Relaxed structures from a DFT study of these cases:
- the reaction ZrCl* + F* + HCl(g) → ZrCl2* + HF(g) at a top Zr atom (originally bonded to 6 F) on amorphous ZrF4
- the reaction ZrCl2* + 2 F* → Zr vacancy + ZrF2Cl2(g) at a top Zr atom (originally bonded to 6 F) on amorphous ZrF4
- the reaction Zr* + 4 F* → Zr vacancy + ZrF4(g) at a top Zr atom (originally bonded to 6 F) on amorphous ZrF4
- the reaction Zr* + 4 F* + 2 HCl(g) → Zr vacancy + ZrF2Cl2(g) + 2 HF(g) at a top Zr atom (originally bonded to 6 F) on amorphous ZrF4
- the reaction ZrCl* + F* + SiCl4(g) → ZrCl2* + SiFCl3(g) at a top Zr atom (originally bonded to 6 F) on amorphous ZrF4
- the reaction Zr* + 4 F* + 2 SiCl4(g) → Zr vacancy + ZrF2Cl2(g) + 2 SiFCl3(g) at a top Zr atom (originally bonded to 6 F) on amorphous ZrF4
- a top Zr atom (originally bonded to 6 F) carrying 1 Cl (the surface has 1 F fewer) on amorphous ZrF4
- a top Zr atom (originally bonded to 6 F) carrying 2 Cl (the surface has 2 F fewer) on amorphous ZrF4

They can include metastable forms and reference structures, such as a clean host or a free molecule. Learned potentials proposed many of the starting structures, and made any amorphous part.

A slab (Cl2F82Zr21), relaxed in r2SCAN+rVV10 with the first 29 atoms held:
105
Lattice="11.8 0 0 0 11.8 0 0 0 32.5" pbc="T T F"
F 5.17 3.667 6
F 0.532 4.225 6.299
F 5.885 0.834 6.603
F 3.021 1.759 6.646
F 0.841 9.251 6.901
F 9.832 0.775 7.142
Zr 4.769 2.257 7.186
F 8.232 7.753 7.41
F 10.081 3.403 7.685
F 5.358 6.38 7.696
F 0.776 6.566 7.722
Zr 11.765 4.638 8.037
F 10.121 5.927 7.964
F 6.467 2.883 8.49
F 3.026 7.664 8.563
Zr 1.106 8.451 8.568
F 0.235 2.608 8.72
F 3.941 3.478 8.74
F 10.767 8.273 8.673
F 2.725 10.107 8.707
Zr 10.246 1.605 8.767
F 4.37 0.72 8.857
F 1.751 4.505 8.991
F 11.655 0.06 9.06
Zr 8.93 7.241 9.077
F 4.989 9.115 9.229
Zr 4.928 7.051 9.395
F 8.822 0.213 9.552
F 8.221 5.291 9.582
F 6.932 7.448 9.729
F 8.903 2.829 9.789
F 8.548 9.282 9.766
Zr 4.128 10.9 9.963
F 6.299 10.949 10.042
F 11.165 4.884 10.092
F 5.756 5.196 10.097
F 3.409 5.935 10.136
F 0.654 9.701 10.095
Zr 7.025 3.525 10.335
F 0.814 7.108 10.26
Zr 3.123 3.93 10.57
F 2.236 11.673 10.555
F 10.871 1.411 10.848
F 2.167 2.321 10.855
F 5.01 3.029 10.894
F 10 7.076 10.881
F 7.046 1.678 11.014
F 10.289 10.586 11.146
Zr 8.104 10.82 11.084
Zr 0.282 11.551 11.114
F 3.537 9.532 11.384
F 1.445 4.77 11.518
F 4.981 7.494 11.483
F 4.476 0.271 11.601
Zr 11.644 6.077 11.802
F 7.625 4.085 12.178
F 3.869 4.665 12.347
F 8.305 9.226 12.33
F 8.897 0.35 12.383
F 2.511 7.255 12.359
F 10.037 5.045 12.5
F 0.806 10.226 12.545
F 6.584 11.084 12.496
F 0.703 1.001 12.691
F 11.674 7.879 12.758
F 8.072 6.649 13.032
Zr 3.953 8.303 13.126
F 0.442 5.517 13.637
F 6.055 8.397 13.571
F 4.431 10.263 13.62
Zr 5.208 0.457 13.691
F 5.034 2.516 13.671
F 3.138 0.707 13.842
F 9.174 2.597 13.85
F 10.567 10.845 13.942
F 2.607 3.085 13.998
F 6.153 4.925 14.045
Zr 8.397 4.725 14.108
F 7.136 1.082 14.17
F 4.326 6.651 14.246
F 2.34 8.951 14.258
Zr 4.173 4.452 14.437
Zr 7.973 8.317 14.362
Zr 9.168 0.595 14.52
F 10.007 8.406 14.523
Zr 0.213 9.326 14.479
F 8.201 10.475 14.562
Zr 1.377 1.507 14.723
F 1.168 11.218 14.858
F 11.104 1.219 14.983
F 10.222 4.836 15.019
F 2.479 5.356 15.125
F 0.482 3.342 15.192
F 8.193 6.435 15.323
F 0.673 7.412 15.265
F 5.14 0.086 15.518
F 7.769 3.778 15.605
Zr 0.354 5.394 15.835
F 7.091 8.622 15.99
F 4.581 3.749 16.115
F 8.821 0.682 16.347
F 11.545 9.669 16.258
F 2.163 1.438 16.408
Cl 10.675 6.451 17.343
Cl 1.507 4.549 17.706

A slab (Cl2F82Zr21), relaxed in r2SCAN+rVV10 with the first 29 atoms held:
105
Lattice="11.8 0 0 0 11.8 0 0 0 32.5" pbc="T T F"
F 5.17 3.667 6
F 0.532 4.225 6.299
F 5.885 0.834 6.603
F 3.021 1.759 6.646
F 0.841 9.251 6.901
F 9.832 0.775 7.142
Zr 4.769 2.257 7.186
F 8.232 7.753 7.41
F 10.081 3.403 7.685
F 5.358 6.38 7.696
F 0.776 6.566 7.722
Zr 11.765 4.638 8.037
F 10.121 5.927 7.964
F 6.467 2.883 8.49
F 3.026 7.664 8.563
Zr 1.106 8.451 8.568
F 0.235 2.608 8.72
F 3.941 3.478 8.74
F 10.767 8.273 8.673
F 2.725 10.107 8.707
Zr 10.246 1.605 8.767
F 4.37 0.72 8.857
F 1.751 4.505 8.991
F 11.655 0.06 9.06
Zr 8.93 7.241 9.077
F 4.989 9.115 9.229
Zr 4.928 7.051 9.395
F 8.822 0.213 9.552
F 8.221 5.291 9.582
F 6.93 7.453 9.743
F 8.906 2.827 9.792
F 8.546 9.291 9.772
Zr 4.12 10.897 9.964
F 6.293 10.957 10.047
F 11.189 4.899 10.092
F 5.761 5.2 10.1
F 3.41 5.92 10.113
F 0.645 9.699 10.098
Zr 7.03 3.532 10.342
F 0.812 7.113 10.25
Zr 3.122 3.918 10.563
F 2.229 11.661 10.555
F 2.171 2.3 10.805
F 10.869 1.403 10.854
F 5.016 3.025 10.882
F 10.007 7.057 10.872
F 7.05 1.682 11.02
Zr 8.096 10.834 11.08
Zr 0.275 11.542 11.111
F 10.272 10.587 11.163
F 3.509 9.52 11.377
F 1.453 4.747 11.514
F 4.917 7.475 11.491
F 4.457 0.249 11.616
Zr 11.682 6.094 11.817
F 7.649 4.141 12.167
F 3.897 4.673 12.324
F 2.409 7.259 12.297
F 8.236 9.24 12.328
F 8.872 0.387 12.368
F 10.108 5.012 12.496
F 6.559 11.07 12.507
F 0.78 10.22 12.557
F 0.75 0.998 12.665
F 11.597 7.895 12.765
F 8.129 6.708 13.039
Zr 3.854 8.265 13.125
F 5.048 2.472 13.583
F 0.587 5.57 13.642
F 5.955 8.321 13.587
F 4.36 10.209 13.63
Zr 5.217 0.411 13.698
F 2.629 3.017 13.84
F 3.172 0.657 13.911
F 9.182 2.709 13.88
F 10.544 10.928 13.916
F 7.129 1.149 14.141
F 6.169 4.921 14.051
Zr 8.443 4.855 14.103
F 4.175 6.569 14.208
F 2.21 8.829 14.297
Zr 4.218 4.348 14.39
Zr 7.868 8.414 14.374
Zr 9.156 0.684 14.502
F 9.886 8.537 14.511
Zr 0.107 9.363 14.485
F 8.165 10.577 14.532
Zr 1.391 1.51 14.692
F 11.114 1.301 14.924
F 10.218 5.395 14.942
F 1.148 11.233 14.857
F 0.585 3.391 15.144
F 2.527 5.058 15.273
F 7.999 6.576 15.345
F 0.218 7.429 15.296
F 5.236 11.79 15.514
F 7.915 3.961 15.667
Zr 0.455 5.405 15.852
F 4.662 3.538 16.016
F 6.989 8.824 15.982
F 8.842 0.743 16.333
F 11.451 9.773 16.257
F 2.179 1.518 16.384
Cl 10.955 4.38 17.525
Cl 1.686 6.451 17.584

A slab (Cl2F82Zr21), relaxed in r2SCAN+rVV10 with the first 29 atoms held:
105
Lattice="11.8 0 0 0 11.8 0 0 0 32.5" pbc="T T F"
F 5.17 3.667 6
F 0.532 4.225 6.299
F 5.885 0.834 6.603
F 3.021 1.759 6.646
F 0.841 9.251 6.901
F 9.832 0.775 7.142
Zr 4.769 2.257 7.186
F 8.232 7.753 7.41
F 10.081 3.403 7.685
F 5.358 6.38 7.696
F 0.776 6.566 7.722
Zr 11.765 4.638 8.037
F 10.121 5.927 7.964
F 6.467 2.883 8.49
F 3.026 7.664 8.563
Zr 1.106 8.451 8.568
F 0.235 2.608 8.72
F 3.941 3.478 8.74
F 10.767 8.273 8.673
F 2.725 10.107 8.707
Zr 10.246 1.605 8.767
F 4.37 0.72 8.857
F 1.751 4.505 8.991
F 11.655 0.06 9.06
Zr 8.93 7.241 9.077
F 4.989 9.115 9.229
Zr 4.928 7.051 9.395
F 8.822 0.213 9.552
F 8.221 5.291 9.582
F 6.931 7.463 9.716
F 8.895 2.824 9.785
F 8.56 9.282 9.76
Zr 4.129 10.899 9.956
F 6.308 10.948 10.032
F 11.111 4.883 10.082
F 5.794 5.223 10.1
F 0.646 9.694 10.083
F 3.448 5.901 10.197
F 0.813 7.091 10.226
Zr 7.03 3.539 10.325
Zr 3.084 3.897 10.592
F 2.247 11.64 10.579
F 2.134 2.275 10.792
F 10.871 1.41 10.853
F 5.005 3.114 10.945
F 9.97 7.062 10.886
F 7.009 1.696 11.013
Zr 8.106 10.817 11.079
F 10.278 10.589 11.159
Zr 0.288 11.551 11.15
F 1.384 4.746 11.444
F 3.562 9.528 11.384
F 5.001 7.495 11.487
F 4.502 0.293 11.576
Zr 11.643 6.096 11.75
F 7.733 4.07 12.143
F 2.496 7.286 12.276
F 8.259 9.204 12.311
F 8.873 0.358 12.382
F 0.8 10.147 12.516
F 6.567 11.063 12.494
F 3.581 4.382 12.561
F 10.085 5.07 12.592
F 0.699 0.917 12.741
F 11.622 7.885 12.689
F 8.045 6.647 13.017
Zr 3.928 8.293 13.114
F 0.585 5.62 13.55
F 5.997 8.375 13.635
F 4.373 10.277 13.615
Zr 5.208 0.46 13.666
F 3.137 0.841 13.704
F 5.165 2.553 13.727
F 9.211 2.605 13.875
F 6.253 4.922 13.935
F 10.558 10.843 13.917
Zr 8.438 4.731 14.077
F 4.263 6.544 14.145
F 7.151 1.036 14.179
F 0.787 3.289 14.239
Zr 7.958 8.321 14.346
F 2.333 8.821 14.303
Zr 9.214 0.584 14.513
F 9.975 8.408 14.472
Zr 0.195 9.261 14.465
Zr 4.345 4.403 14.583
F 8.197 10.447 14.555
F 1.18 11.107 14.768
Zr 1.459 1.408 14.914
F 11.142 1.197 15.033
F 3.113 2.869 15.073
F 10.32 4.838 15.09
F 0.475 7.336 15.201
F 2.52 5.265 15.335
F 8.327 6.429 15.299
F 5.078 0.114 15.491
F 7.816 3.813 15.595
Zr 0.49 5.101 15.6
F 7.124 8.561 16.009
F 11.488 9.659 16.228
F 8.828 0.644 16.334
F 5.029 4.501 16.314
F 2.341 0.759 16.437
Cl 0.692 3.027 16.959
Cl 0.063 6.051 17.698

A slab (Cl2F82Zr21), relaxed in r2SCAN+rVV10 with the first 29 atoms held:
105
Lattice="11.8 0 0 0 11.8 0 0 0 32.5" pbc="T T F"
F 5.17 3.667 6
F 0.532 4.225 6.299
F 5.885 0.834 6.603
F 3.021 1.759 6.646
F 0.841 9.251 6.901
F 9.832 0.775 7.142
Zr 4.769 2.257 7.186
F 8.232 7.753 7.41
F 10.081 3.403 7.685
F 5.358 6.38 7.696
F 0.776 6.566 7.722
Zr 11.765 4.638 8.037
F 10.121 5.927 7.964
F 6.467 2.883 8.49
F 3.026 7.664 8.563
Zr 1.106 8.451 8.568
F 0.235 2.608 8.72
F 3.941 3.478 8.74
F 10.767 8.273 8.673
F 2.725 10.107 8.707
Zr 10.246 1.605 8.767
F 4.37 0.72 8.857
F 1.751 4.505 8.991
F 11.655 0.06 9.06
Zr 8.93 7.241 9.077
F 4.989 9.115 9.229
Zr 4.928 7.051 9.395
F 8.822 0.213 9.552
F 8.221 5.291 9.582
F 6.93 7.466 9.721
F 8.896 2.82 9.785
F 8.559 9.288 9.77
Zr 4.13 10.896 9.955
F 6.307 10.949 10.04
F 11.13 4.896 10.073
F 5.793 5.227 10.1
F 0.645 9.699 10.087
F 3.444 5.9 10.19
F 0.808 7.103 10.233
Zr 7.033 3.543 10.334
Zr 3.084 3.899 10.584
F 2.248 11.643 10.579
F 2.135 2.275 10.801
F 10.872 1.407 10.851
F 5.008 3.11 10.932
F 9.975 7.065 10.883
F 7.015 1.697 11.025
Zr 8.107 10.826 11.083
Zr 0.285 11.547 11.132
F 10.279 10.592 11.165
F 1.385 4.741 11.45
F 3.564 9.542 11.397
F 4.971 7.492 11.485
F 4.508 0.292 11.576
Zr 11.644 6.098 11.771
F 7.727 4.111 12.138
F 2.473 7.284 12.261
F 8.259 9.23 12.325
F 8.87 0.378 12.381
F 3.584 4.364 12.548
F 10.106 5.003 12.525
F 0.805 10.176 12.528
F 6.562 11.056 12.505
F 0.691 0.951 12.72
F 11.595 7.898 12.718
F 8.152 6.701 13.027
Zr 3.898 8.274 13.124
F 0.593 5.62 13.563
F 5.986 8.368 13.592
Zr 5.215 0.446 13.653
F 3.124 0.79 13.657
F 5.137 2.527 13.671
F 4.362 10.257 13.651
F 9.204 2.667 13.892
F 6.242 4.909 13.929
F 10.582 10.889 13.914
Zr 8.453 4.834 14.081
F 4.263 6.543 14.144
F 7.131 1.067 14.181
F 2.27 8.773 14.307
Zr 7.906 8.397 14.373
Zr 9.212 0.652 14.513
F 0.776 3.314 14.517
F 9.919 8.485 14.511
Zr 0.151 9.302 14.467
F 8.21 10.535 14.539
Zr 4.343 4.361 14.573
Zr 1.458 1.404 14.799
F 1.259 11.12 14.794
F 11.153 1.237 14.978
F 10.247 5.356 14.988
F 3.14 2.753 15.102
F 2.514 5.141 15.151
F 0.278 7.378 15.25
F 8.027 6.536 15.328
F 4.998 0.18 15.49
F 7.904 3.931 15.634
Zr 0.48 5.258 15.692
F 7.035 8.781 15.993
F 11.492 9.74 16.231
F 8.837 0.715 16.332
F 5.009 4.444 16.309
F 1.662 1.185 16.635
Cl 11.297 3.641 17.111
Cl 1.393 6.25 17.622
